Relaxed surfaces of NaNdGa4Se8 (Fddd)

Miller indices refer to the conventional cell with roughly a = 12.7 Å, b = 21.0 Å, c = 21.0 Å. A slab's termination, or an adsorbate's site, needn't be the most stable one. Unless it was free, the lattice is the bulk crystal's, which may come from another functional.

A (121) slab (48 Ga, 12 Na, 12 Nd and 96 Se atoms), relaxed in r2SCAN+rVV10:
168
Lattice="12.2893 0 0 0.8394 30.2554 0 0 0 25.854" pbc="T T F"
Se 8.139 11.843 7.525
Se 11.372 29.699 7.472
Se 4.979 14.18 7.808
Se 11.202 14.624 7.763
Se 2.291 26.636 7.793
Se 8.431 26.743 7.786
Se 1.743 11.564 7.939
Se 5.504 29.402 7.991
Se 12.228 23.658 8.067
Se 5.727 8.552 8.213
Se 2.915 6.087 8.308
Se 3.071 21.343 8.257
Se 9.274 21.271 8.322
Se 9.243 6.329 8.384
Se 12.467 8.609 8.372
Se 6.606 23.789 8.491
Ga 0.773 21.639 8.644
Ga 5.201 6.412 8.714
Ga 10.109 28.324 8.691
Ga 9.618 13.255 8.812
Ga 7.009 21.599 8.827
Na 8.686 9.276 8.878
Ga 3.193 13.189 8.909
Ga 3.629 28.227 8.868
Ga 6.52 12.728 8.995
Na 3.611 24.222 9.067
Ga 11.437 6.739 9.158
Nd 9.543 24.278 9.214
Na 11.896 1.074 9.32
Nd 2.921 9.074 9.255
Ga 6.963 27.882 9.269
Na 6.135 16.413 9.4
Nd 12.382 16.501 9.462
Nd 5.986 1.404 9.586
Se 2.92 2.174 9.63
Se 8.917 2.25 9.59
Se 3.086 17.348 9.594
Se 9.417 17.328 9.649
Se 6.148 4.523 9.717
Se 6.134 19.662 9.81
Se 12.342 19.673 9.755
Ga 8.579 4.658 9.901
Ga 3.68 19.734 9.879
Ga 1.119 26.953 9.867
Ga 2.3 4.525 9.992
Se 12.177 4.625 9.994
Ga 9.94 19.682 9.963
Ga 0.643 12.007 10.061
Se 4.746 11.534 10.282
Se 11.103 26.75 10.298
Se 10.644 11.685 10.394
Se 7.925 14.165 10.396
Se 5.173 26.773 10.519
Se 2.163 29.119 10.534
Se 8.382 29.364 10.469
Se 1.729 14.156 10.559
Se 2.118 25.481 11.548
Se 4.472 7.772 11.617
Se 7.813 10.288 11.636
Se 11.029 22.905 11.568
Se 10.754 7.689 11.722
Se 1.697 10.484 11.673
Se 4.915 22.831 11.663
Se 8.284 25.425 11.743
Ga 3.228 2.313 12.027
Ga 9.445 2.377 11.961
Ga 5.499 9.939 12.03
Ga 8.797 17.518 11.979
Ga 2.611 17.581 11.975
Ga 5.987 24.958 12.048
Se 11.862 2.138 12.242
Se 6.368 17.351 12.21
Se 9.059 4.72 12.307
Se 12.484 17.334 12.304
Se 3.227 19.881 12.261
Se 9.274 19.879 12.294
Se 5.665 2.146 12.354
Se 2.81 4.676 12.365
Ga 12.617 24.39 12.669
Na 5.934 5.182 12.797
Ga 12.28 9.241 12.763
Nd 9.225 12.87 12.822
Nd 6.29 20.37 12.9
Na 9.806 27.887 12.859
Nd 12.072 5.153 13.032
Na 12.33 20.392 12.995
Nd 3.557 27.909 12.954
Ga 9.017 8.783 13.091
Na 3.073 12.842 13.057
Ga 9.519 23.889 13.185
Se 8.812 0.689 13.55
Se 6.198 13.347 13.489
Se 12.237 13.303 13.547
Se 3.342 15.877 13.5
Se 2.639 0.672 13.644
Se 9.434 15.885 13.612
Se 6.619 28.398 13.593
Se 12.862 28.4 13.56
Ga 3.508 8.084 13.824
Ga 5.779 15.71 13.827
Ga 3.859 23.321 13.806
Ga 6.397 0.443 13.879
Ga 0.21 0.506 13.875
Ga 11.852 15.646 13.893
Se 10.542 10.334 14.132
Se 1.563 22.853 14.111
Se 7.31 7.539 14.181
Se 1.195 7.736 14.218
Se 4.535 10.252 14.237
Se 4.931 25.448 14.191
Se 7.728 22.797 14.306
Se 11.107 25.374 14.286
Se 7.278 3.868 15.295
Se 7.684 19.16 15.32
Se 4.674 21.506 15.335
Se 1.465 18.915 15.385
Se 1.082 3.859 15.458
Se 10.653 6.339 15.46
Se 4.262 6.49 15.572
Se 11.033 21.529 15.556
Ga 8.364 6.017 15.793
Se 9.12 13.399 15.86
Ga 6.707 13.499 15.862
Ga 12.196 28.597 15.891
Ga 0.428 13.366 15.953
Ga 8.727 21.326 15.987
Ga 6.167 28.545 15.975
Se 3.713 28.617 16.044
Se 2.859 13.501 16.137
Se 9.794 28.606 16.099
Se 11.88 0.695 16.204
Se 6.087 15.849 16.224
Se 5.921 0.676 16.26
Se 12.379 15.773 16.264
Nd 3.021 16.619 16.268
Nd 8.915 1.523 16.392
Na 2.872 1.61 16.454
Na 9.4 16.95 16.534
Nd 6.086 8.95 16.599
Ga 2.884 20.397 16.585
Nd 12.593 24.001 16.64
Ga 9.859 11.284 16.696
Na 6.235 24.057 16.787
Ga 5.814 4.835 16.945
Ga 2.487 5.296 16.859
Ga 11.678 4.768 17.042
Na 0.321 8.748 16.976
Ga 6.218 20.052 16.986
Ga 2.837 26.68 17.027
Ga 3.806 11.612 17.14
Ga 12.027 19.955 17.163
Ga 9.073 26.64 17.21
Se 3.241 24.49 17.363
Se 8.83 9.414 17.482
Se 12.053 11.695 17.47
Se 6.092 11.937 17.546
Se 12.862 27.008 17.532
Se 3.281 9.471 17.641
Se 6.776 26.936 17.597
Se 9.908 24.621 17.787
Se 7.264 6.459 17.915
Se 4.343 18.877 17.863
Se 4.028 3.844 18.046
Se 10.095 3.399 18.091
Se 1.415 21.536 18.068
Se 7.556 21.643 18.061
Se 0.869 6.181 18.329
Se 10.764 18.58 18.382

A (011) slab (32 Ga, 8 Na, 8 Nd and 64 Se atoms), relaxed in r2SCAN+rVV10 with the first 48 atoms held:
112
Lattice="12.7021 0 0 0 14.8757 0 0 0 30.3957" pbc="T T F"
Ga 4.247 2.903 12.08
Ga 2.104 10.341 12.08
Ga 11.103 3.544 12.776
Ga 7.95 10.982 12.776
Nd 1.588 0.012 12.888
Nd 7.939 0.012 12.888
Nd 4.763 7.449 12.888
Nd 11.114 7.449 12.888
Ga 7.95 3.917 13.001
Ga 11.103 11.355 13.001
Ga 2.104 4.558 13.697
Ga 4.247 11.996 13.697
Se 3.142 2.404 14.165
Se 9.463 2.409 14.157
Se 12.506 4.967 14.16
Se 6.321 5.14 14.226
Se 3.209 9.842 14.165
Se 9.59 9.847 14.157
Se 6.547 12.405 14.16
Se 0.03 12.578 14.226
Se 3.206 6.113 15.198
Se 3.145 13.551 15.198
Se 0.033 1.289 15.28
Se 6.415 1.281 15.285
Se 6.318 8.727 15.28
Se 12.639 8.719 15.285
Se 9.722 6.179 15.371
Se 9.331 13.617 15.371
Ga 7.423 6.642 15.78
Ga 11.63 14.08 15.78
Ga 1.576 7.338 16.421
Ga 4.775 14.776 16.421
Na 4.763 3.781 16.558
Na 1.588 11.219 16.558
Na 11.114 3.683 16.657
Na 7.939 11.121 16.657
Ga 7.927 0.126 16.794
Ga 11.126 7.564 16.794
Ga 1.072 0.822 17.434
Ga 5.279 8.26 17.434
Se 3.371 1.285 17.843
Se 2.98 8.723 17.843
Se 0.064 6.183 17.929
Se 6.385 6.175 17.935
Se 6.288 13.621 17.929
Se 12.669 13.613 17.935
Se 9.557 1.351 18.017
Se 9.496 8.789 18.017
Se 6.264 1.411 7.715
Se 10.333 5.281 7.657
Se 0.008 1.259 7.79
Se 2.917 6.274 7.816
Se 12.56 8.727 7.799
Se 3.326 13.556 7.791
Se 6.242 8.88 7.878
Na 0.103 4.114 8.677
Ga 11.07 7.089 8.847
Ga 4.782 7.254 8.769
Ga 1.56 14.686 8.839
Ga 4.777 0.056 9.089
Na 8.194 4.203 9.136
Ga 1.433 7.616 9.169
Ga 7.651 0.448 9.255
Na 11.278 10.906 9.272
Na 4.705 11.113 9.314
Ga 11.734 0.855 9.927
Ga 7.366 8.344 9.939
Se 9.681 8.575 10.303
Se 9.447 1.366 10.421
Se 6.237 6.241 10.43
Se 6.455 13.633 10.375
Se 3.197 1.228 10.495
Se 3.134 8.754 10.523
Se 0.081 13.622 10.457
Se 0.013 6.303 10.631
Se 0.056 2.345 11.546
Se 6.545 2.471 11.598
Se 3.208 5.024 11.611
Se 6.291 9.779 11.599
Se 3.147 12.491 11.613
Se 9.473 12.489 11.593
Se 9.579 5.067 11.655
Se 12.511 9.912 11.664
Se 3.37 12.203 18.802
Se 6.382 9.707 19.035
Se 9.48 12.422 19.089
Se 0.095 2.345 19.229
Se 3.224 5.031 19.153
Se 9.524 4.991 19.237
Se 6.225 2.387 19.523
Se 0.076 10.006 19.527
Ga 8.554 2.747 19.726
Ga 10.391 10.276 19.705
Nd 1.712 7.458 20.164
Nd 7.854 7.4 20.252
Ga 4.784 10.93 20.321
Nd 4.26 14.648 20.272
Ga 1.81 3.577 20.44
Nd 11.163 14.637 20.388
Ga 1.676 11.616 20.496
Ga 11.208 4.002 20.631
Ga 4.963 4.084 20.716
Ga 8.432 12.183 21.315
Se 1.347 13.829 21.321
Se 3.027 9.839 21.609
Se 9.94 2.296 21.698
Se 0.324 5.121 21.691
Se 9.127 9.765 21.693
Se 5.999 12.533 21.657
Se 3.415 2.424 21.77
Se 5.986 5.906 21.77
Se 9.647 13.681 22.593

A (011) slab (48 Ga, 12 Na, 12 Nd and 96 Se atoms), relaxed in r2SCAN+rVV10 with the first 48 atoms held:
168
Lattice="12.7021 0 0 0 14.8757 0 0 0 37.8335" pbc="T T F"
Ga 7.423 6.642 15.78
Ga 11.63 14.08 15.78
Ga 1.576 7.338 16.421
Ga 4.775 14.776 16.421
Na 4.763 3.781 16.558
Na 1.588 11.219 16.558
Na 11.114 3.683 16.657
Na 7.939 11.121 16.657
Ga 7.927 0.126 16.794
Ga 11.126 7.564 16.794
Ga 1.072 0.822 17.434
Ga 5.279 8.26 17.434
Se 3.371 1.285 17.843
Se 2.98 8.723 17.843
Se 0.064 6.183 17.929
Se 6.385 6.175 17.935
Se 6.288 13.621 17.929
Se 12.669 13.613 17.935
Se 9.557 1.351 18.017
Se 9.496 8.789 18.017
Se 12.672 2.324 18.989
Se 9.493 5.06 19.05
Se 6.381 9.762 18.989
Se 9.56 12.498 19.05
Se 6.155 2.497 19.055
Se 3.112 5.055 19.058
Se 0.196 9.935 19.055
Se 3.239 12.493 19.058
Ga 8.455 2.907 19.518
Ga 10.598 10.344 19.518
Ga 1.599 3.547 20.213
Ga 4.752 10.985 20.213
Nd 4.763 0.015 20.326
Nd 11.114 0.015 20.326
Nd 1.588 7.453 20.326
Nd 7.939 7.453 20.326
Ga 4.752 3.92 20.439
Ga 1.599 11.358 20.439
Ga 10.598 4.561 21.135
Ga 8.455 11.999 21.135
Se 3.239 2.412 21.595
Se 9.56 2.407 21.603
Se 0.196 4.971 21.598
Se 9.493 9.845 21.603
Se 3.112 9.85 21.595
Se 6.155 12.408 21.598
Se 6.381 5.144 21.663
Se 12.672 12.582 21.663
Se 10.3 5.308 7.647
Se 6.276 1.396 7.693
Se 12.691 1.251 7.769
Se 2.922 6.304 7.804
Se 12.553 8.746 7.792
Se 3.319 13.548 7.776
Se 6.248 8.908 7.879
Na 0.052 4.113 8.653
Ga 11.058 7.11 8.832
Ga 4.777 7.29 8.769
Ga 1.565 14.703 8.824
Ga 4.779 0.049 9.062
Na 8.188 4.197 9.147
Ga 1.429 7.635 9.157
Ga 7.648 0.447 9.254
Na 11.305 10.935 9.278
Na 4.709 11.131 9.312
Ga 11.724 0.85 9.912
Ga 7.365 8.362 9.94
Se 9.682 8.597 10.297
Se 9.443 1.363 10.421
Se 6.238 6.256 10.42
Se 0.086 13.624 10.442
Se 6.449 13.637 10.376
Se 3.191 1.228 10.451
Se 3.131 8.769 10.519
Se 0.005 6.309 10.606
Se 0.054 2.346 11.522
Se 6.531 2.488 11.587
Se 3.17 5.071 11.563
Se 6.29 9.786 11.608
Se 3.166 12.51 11.622
Se 9.484 12.503 11.599
Se 9.57 5.059 11.664
Se 12.53 9.934 11.673
Ga 4.216 2.962 11.99
Ga 2.127 10.37 12.093
Ga 11.111 3.537 12.771
Nd 11.112 7.451 12.843
Ga 7.962 10.986 12.77
Nd 1.57 0.008 12.88
Nd 7.938 0.012 12.908
Nd 4.759 7.431 12.874
Ga 7.937 3.912 13.018
Ga 11.113 11.371 13.012
Ga 2.089 4.563 13.651
Ga 4.261 12.001 13.711
Se 3.143 2.381 14.065
Se 9.457 2.38 14.141
Se 12.496 4.948 14.171
Se 6.303 5.127 14.236
Se 3.226 9.838 14.161
Se 9.596 9.866 14.151
Se 6.561 12.434 14.151
Se 0.04 12.589 14.235
Se 3.191 6.097 15.187
Se 3.145 13.551 15.201
Se 0.037 1.291 15.278
Se 6.414 1.283 15.285
Se 6.31 8.721 15.277
Se 12.636 8.714 15.285
Se 9.72 6.183 15.369
Se 9.332 13.616 15.371
Se 9.506 6.142 22.619
Se 9.584 13.512 22.642
Se 6.301 1.283 22.726
Se 12.676 1.288 22.735
Se 2.954 6.212 22.835
Se 0.1 8.763 22.796
Se 6.354 8.758 22.776
Se 3.395 13.602 22.806
Ga 5.259 6.637 23.219
Ga 1.097 14.078 23.192
Ga 7.93 14.734 23.803
Ga 11.152 7.337 23.856
Na 7.864 3.743 23.995
Na 4.657 11.069 24.117
Na 11.18 11.172 24.098
Ga 4.789 0.123 24.231
Na 1.578 3.705 24.16
Ga 1.595 7.592 24.337
Ga 11.658 0.778 24.888
Ga 7.399 8.248 24.896
Se 9.333 1.268 25.193
Se 6.33 6.144 25.335
Se 9.704 8.737 25.284
Se 0.062 13.527 25.315
Se 3.143 1.301 25.43
Se 12.612 6.209 25.403
Se 6.432 13.609 25.355
Se 3.291 8.706 25.599
Se 9.728 4.734 26.221
Se 0.041 2.218 26.487
Se 3.144 4.944 26.54
Se 9.614 12.442 26.599
Se 6.47 9.751 26.729
Se 3.206 12.372 26.709
Se 6.43 2.541 26.932
Se 12.62 9.788 26.999
Ga 4.039 2.785 27.129
Ga 2.247 10.14 27.258
Nd 8.095 0.01 27.554
Ga 11.138 3.467 27.749
Nd 10.607 7.197 27.697
Nd 1.515 14.773 27.671
Ga 8.038 4.138 27.911
Nd 4.856 7.132 27.87
Ga 8.195 11.004 27.901
Ga 4.903 11.398 28.108
Ga 11.343 11.489 28.173
Ga 2.089 4.693 28.76
Se 7.72 6.341 28.766
Se 9.386 2.367 29.029
Se 2.785 2.265 29.118
Se 12.358 5.062 29.084
Se 6.715 12.565 29.129
Se 3.645 9.703 29.215
Se 9.795 9.841 29.23
Se 12.37 13.308 29.222
Se 3.303 6.182 30.051

A (130) slab (64 Ga, 16 Na, 16 Nd and 128 Se atoms), relaxed in r2SCAN+rVV10:
224
Lattice="21.0421 0 0 0 21.7628 0 0 0 28.029" pbc="T T F"
Se 15.54 6.708 7.643
Se 16.023 17.589 7.643
Se 5.192 6.506 7.692
Se 5.329 17.387 7.692
Se 14.187 10.63 7.812
Se 17.376 21.511 7.812
Se 3.193 10.281 7.991
Se 7.328 21.163 7.991
Na 13.168 5.1 8.211
Na 18.395 15.981 8.211
Ga 4.099 8.212 8.83
Ga 14.57 8.587 8.844
Ga 6.423 19.093 8.83
Ga 16.993 19.468 8.844
Ga 1.159 9.484 8.949
Ga 9.362 20.365 8.949
Se 19.04 7.397 9.153
Se 12.523 18.279 9.153
Se 0.142 0.335 9.294
Se 20.938 3.653 9.29
Se 10.455 3.82 9.281
Se 8.654 7.678 9.29
Se 10.379 11.217 9.294
Se 10.625 14.535 9.29
Se 0.066 14.702 9.281
Se 1.867 18.559 9.29
Se 10.707 0.349 9.418
Se 1.657 7.265 9.434
Se 20.856 11.231 9.418
Se 8.864 18.146 9.434
Nd 18.575 1.607 9.601
Ga 16.846 6.482 9.632
Se 12.437 7.536 9.59
Ga 10.596 8.97 9.572
Nd 12.988 12.488 9.601
Ga 14.717 17.364 9.632
Se 19.126 18.417 9.59
Ga 20.967 19.851 9.572
Nd 8.185 1.837 9.781
Nd 2.336 12.718 9.781
Ga 5.403 5.876 9.987
Ga 5.118 16.758 9.987
Ga 20.523 5.877 10.117
Ga 11.04 16.759 10.117
Ga 9.28 5.686 10.396
Ga 1.241 16.567 10.396
Se 5.325 1.052 10.745
Se 17.455 4.377 10.724
Se 5.196 11.933 10.745
Se 14.108 15.259 10.724
Se 7.185 4.522 10.826
Se 3.415 4.723 10.765
Se 3.336 15.404 10.826
Se 7.106 15.604 10.765
Se 15.777 0.945 10.858
Na 18.433 9.799 10.944
Se 15.786 11.826 10.858
Na 13.13 20.68 10.944
Se 13.813 4.647 11.017
Se 5.088 8.117 11.012
Se 15.756 8.223 10.989
Na 7.775 10.133 10.954
Se 17.75 15.529 11.017
Se 5.433 18.998 11.012
Se 15.807 19.105 10.989
Na 2.746 21.015 10.954
Ga 11.627 3.724 11.455
Ga 19.936 14.606 11.455
Ga 0.225 3.209 11.648
Ga 10.296 14.09 11.648
Ga 15.588 3.205 11.705
Ga 15.975 14.086 11.705
Ga 4.08 2.798 11.956
Ga 6.441 13.679 11.956
Se 0.055 8.99 12.427
Se 10.466 19.871 12.427
Se 1.943 1.813 12.538
Se 19.266 2.033 12.475
Se 21.026 5.495 12.462
Se 10.502 5.558 12.515
Nd 2.607 7.147 12.49
Nd 13.216 7.275 12.477
Se 10.62 9.025 12.454
Se 8.578 12.694 12.538
Se 12.297 12.914 12.475
Se 0.019 16.44 12.515
Se 10.537 16.377 12.462
Nd 7.914 18.029 12.49
Nd 18.347 18.156 12.477
Se 20.943 19.906 12.454
Se 12.278 1.688 12.551
Se 8.584 1.854 12.617
Se 19.285 12.569 12.551
Se 1.937 12.736 12.617
Ga 6.364 0.841 12.943
Ga 4.157 11.722 12.943
Ga 10.362 0.383 13.223
Ga 15.945 0.457 13.209
Ga 0.159 11.264 13.223
Ga 15.618 11.338 13.209
Ga 11.747 10.868 13.524
Ga 19.817 21.75 13.524
Se 5.22 6.253 13.938
Se 15.76 6.306 13.949
Se 5.301 17.135 13.938
Se 15.803 17.187 13.949
Na 7.827 4.488 14.014
Na 18.348 4.479 14.015
Se 7.148 9.944 13.984
Se 13.894 9.905 14.045
Se 17.574 10.117 13.976
Na 2.695 15.37 14.014
Na 13.216 15.36 14.015
Se 3.373 20.825 13.984
Se 17.669 20.787 14.045
Se 13.989 20.999 13.976
Se 5.239 2.662 14.08
Se 15.741 2.714 14.091
Se 3.468 9.731 14.053
Se 5.282 13.543 14.08
Se 15.822 13.596 14.091
Se 7.053 20.613 14.053
Ga 9.296 8.98 14.505
Ga 1.226 19.862 14.505
Ga 5.424 8.51 14.82
Ga 20.883 8.584 14.806
Ga 5.097 19.392 14.82
Ga 10.68 19.466 14.806
Ga 16.885 8.126 15.086
Ga 14.678 19.008 15.086
Se 19.105 7.113 15.412
Se 12.458 17.994 15.412
Nd 13.128 1.82 15.539
Se 21.023 3.409 15.514
Se 12.464 7.155 15.491
Se 1.757 7.279 15.478
Nd 18.435 12.701 15.539
Se 10.54 14.29 15.514
Se 19.099 18.036 15.491
Se 8.764 18.161 15.478
Nd 2.695 1.693 15.552
Se 10.505 3.472 15.567
Se 8.745 6.934 15.554
Se 10.422 10.824 15.575
Se 20.987 10.859 15.602
Nd 7.826 12.574 15.552
Se 0.016 14.353 15.567
Se 1.776 17.816 15.554
Se 0.099 21.705 15.575
Se 10.576 21.74 15.602
Ga 14.601 6.169 16.073
Ga 16.962 17.051 16.073
Ga 5.067 5.762 16.324
Ga 5.454 16.644 16.324
Ga 10.746 5.759 16.381
Ga 20.817 16.64 16.381
Ga 1.106 5.243 16.574
Ga 9.415 16.124 16.574
Se 5.235 0.744 17.04
Se 15.609 0.85 17.017
Se 3.292 4.32 17.012
Se 5.286 11.625 17.04
Se 15.955 11.732 17.017
Se 7.229 15.201 17.012
Na 13.267 9.715 17.075
Na 2.609 10.05 17.085
Na 18.297 20.597 17.075
Na 7.912 20.931 17.085
Se 17.706 4.445 17.203
Se 5.256 8.022 17.171
Se 13.857 15.326 17.203
Se 5.265 18.904 17.171
Se 13.936 4.245 17.264
Se 6.934 4.59 17.305
Se 15.846 7.916 17.284
Se 17.627 15.126 17.264
Se 3.587 15.471 17.305
Se 15.717 18.797 17.284
Ga 19.801 3.282 17.633
Ga 11.762 14.163 17.633
Ga 10.002 3.09 17.912
Ga 0.519 13.971 17.912
Ga 15.924 3.091 18.042
Ga 15.639 13.972 18.042
Nd 18.707 7.131 18.248
Nd 12.857 18.012 18.248
Se 1.916 1.431 18.439
Ga 6.325 2.485 18.397
Nd 8.054 7.36 18.428
Se 8.605 12.313 18.439
Ga 4.196 13.366 18.397
Nd 2.467 18.242 18.428
Ga 10.446 10.879 18.457
Ga 0.075 21.76 18.457
Se 12.178 1.703 18.595
Se 0.186 8.618 18.611
Se 19.385 12.584 18.595
Se 10.335 19.499 18.611
Se 19.175 1.289 18.739
Se 20.976 5.147 18.748
Se 10.417 5.314 18.739
Se 10.663 8.632 18.735
Se 12.388 12.171 18.739
Se 10.587 16.028 18.748
Se 0.104 16.195 18.739
Se 20.9 19.513 18.735
Se 8.519 1.57 18.876
Se 2.002 12.451 18.876
Ga 19.883 10.365 19.08
Ga 11.68 21.247 19.08
Ga 4.049 0.381 19.185
Ga 14.62 0.756 19.199
Ga 6.472 11.262 19.185
Ga 16.944 11.637 19.199
Na 2.647 3.868 19.818
Na 7.874 14.749 19.818
Se 17.849 9.567 20.038
Se 13.714 20.449 20.038
Se 6.855 9.219 20.217
Se 3.666 20.1 20.217
Se 15.713 2.462 20.337
Se 15.85 13.343 20.337
Se 5.019 2.26 20.386
Se 5.502 13.141 20.386

A (113) slab (32 Ga, 8 Na, 8 Nd and 64 Se atoms), relaxed in r2SCAN+rVV10 with the first 48 atoms held:
112
Lattice="12.2854 0 0 2.4356 19.4087 0 0 0 27.2997" pbc="T T F"
Se 0.341 2.506 11.611
Se 1.593 12.163 11.642
Ga 11.633 0.31 11.694
Se 6.46 2.564 11.662
Ga 6.686 10.003 11.702
Se 7.736 12.201 11.703
Se 1.67 8.113 11.985
Se 9.346 5.099 12.092
Se 4.378 14.782 12.106
Se 8.922 18.017 12.058
Se 7.907 8.031 12.24
Se 3.363 4.796 12.288
Se 2.939 17.713 12.254
Se 10.616 14.7 12.36
Se 4.55 10.611 12.643
Ga 5.6 12.81 12.644
Se 3.39 0.84 12.684
Se 9.509 0.898 12.734
Ga 10.503 3.094 12.651
Se 10.692 10.65 12.703
Nd 6.355 5.412 12.909
Na 13.655 15.086 12.929
Ga 5.784 0.706 13.067
Ga 12.828 11.257 13.646
Ga 10.079 16.681 13.654
Ga 2.513 7.88 14.196
Na 1.794 3.098 14.403
Nd 9.214 12.832 14.383
Se 6.036 17.363 14.545
Se 4.884 7.567 14.604
Ga 8.656 8.109 14.552
Se 12.202 17.385 14.619
Ga 3.641 17.768 14.581
Se 11.026 7.608 14.668
Se 11.039 3.457 14.989
Se 4.802 3.722 15.019
Se 6.202 13.205 14.961
Se 12.226 13.205 14.961
Se 1.764 9.954 15.221
Se 0.364 0.47 15.279
Se 6.626 0.471 15.278
Se 7.812 10.219 15.25
Se 1.683 6.109 15.635
Se 7.826 6.068 15.572
Se 9.085 15.699 15.621
Ga 10.196 5.567 15.688
Ga 5.361 15.316 15.659
Se 2.966 15.722 15.694
Se 9.595 2.961 8.731
Se 9.454 7.094 8.716
Se 3.255 7.319 8.683
Se 10.698 16.704 8.686
Nd 12.499 2.702 8.819
Ga 13.206 7.71 8.808
Se 12.646 9.947 8.796
Na 7.307 12.448 8.808
Se 4.329 12.453 8.795
Se 4.568 16.575 8.773
Se 3.028 2.738 8.999
Se 10.5 12.736 9.031
Ga 8.461 17.222 8.962
Se 7.249 19.125 9.116
Se 6.21 9.596 9.321
Se 13.673 19.319 9.279
Ga 7.293 7.511 9.427
Ga 2.381 17.17 9.375
Ga 8.815 4.938 9.684
Se 12.43 5.657 9.732
Se 13.608 15.145 9.725
Se 6.349 5.4 9.812
Ga 3.658 14.477 9.755
Na 7.905 0.609 9.872
Se 7.529 15.207 9.867
Nd 3.202 10.119 10.052
Ga 9.97 14.846 10.054
Ga 2.381 6.16 10.679
Ga 11.709 11.578 10.681
Ga 4.016 2.668 11.134
Nd 5.99 17.467 11.322
Na 10.902 7.663 11.567
Nd 9.567 0.847 15.799
Na 4.783 10.222 16.048
Ga 4.06 5.79 16.064
Ga 11.093 16.601 16.631
Na 6.798 18.451 17.108
Ga 12.914 13.087 17.24
Ga 5.619 3.456 17.326
Nd 12.335 8.317 17.259
Se 8.046 3.044 17.52
Se 9.232 12.745 17.462
Ga 8.406 10.426 17.634
Ga 0.821 0.756 17.673
Se 1.959 2.909 17.655
Se 3.056 12.763 17.686
Ga 6.892 13.042 17.734
Ga 6.944 0.916 17.75
Ga 12.027 3.541 17.835
Se 10.947 5.63 18.036
Se 6.024 15.244 18.041
Se 10.909 18.502 18.149
Se 4.9 5.537 18.272
Se 12.367 15.236 18.251
Se 9.61 8.612 18.442
Se 10.945 1.539 18.477
Na 7.776 6.311 18.476
Se 2.762 8.595 18.544
Ga 2.114 10.75 18.549
Se 12.099 11.22 18.549
Nd 3.024 15.729 18.474
Se 4.872 1.494 18.617
Se 6.203 10.986 18.581
Se 4.211 18.254 18.676
